Relaxed structures from a DFT study of a free-standing (011) film of 8 cation layers cut from monoclinic (P21/c) HfO2; with 1 × (3 O replaced by 2 N) on each face per 37 Å² cell

They can include metastable forms, forms that only their symmetry keeps from distorting, and reference structures, such as a clean host or a free molecule. Many lattices were held, and may come from another functional. Learned potentials proposed many of the starting structures, and made any amorphous part.

A film (16 Hf, 4 N and 26 O atoms), relaxed in r2SCAN+rVV10:
46
Lattice="5.0868 0 0 0.8486 7.3276 0 0 0 27.1" pbc="T T F"
O 0.573 2.885 6.986
N 1.336 6.54 7.083
Hf 1.931 4.472 7.341
Hf 1.415 1.071 7.517
O 2.964 2.536 7.622
O 3.774 5.015 7.982
Hf 5.085 6.454 8.705
Hf 4.496 3.175 8.847
O 5.149 1.15 8.979
O 2.482 0.277 9.084
N 1.011 4.602 9.075
O 3.4 3.613 10.485
O 5.705 6.561 10.713
Hf 1.336 0.687 10.812
O 0.679 2.684 10.897
Hf 1.71 4.625 11.091
O 2.965 6.19 11.55
O 3.022 1.223 11.798
Hf 4.21 2.786 12.313
O 5.255 4.721 12.575
Hf 4.618 6.744 12.639
O 0.256 0.878 12.747
O 2.519 3.794 12.907
O 3.417 7.223 14.194
O 4.831 2.811 14.354
Hf 1.319 4.273 14.461
O 5.768 6.296 14.525
Hf 0.878 0.903 14.788
O 2.066 2.466 15.303
O 2.972 4.827 15.551
Hf 4.226 6.392 16.009
O 4.408 1.005 16.203
Hf 3.752 3.002 16.289
O 5.319 4.456 16.388
O 1.688 0.076 16.616
O 2.606 3.411 18.016
N 4.926 6.414 18.025
O 5.025 2.539 18.121
Hf 0.591 0.514 18.254
Hf 0.852 4.563 18.396
O 2.162 6.001 19.118
O 2.124 1.152 19.479
Hf 3.672 2.617 19.583
Hf 4.005 6.544 19.76
N 4.601 4.476 20.017
O 4.514 0.804 20.114
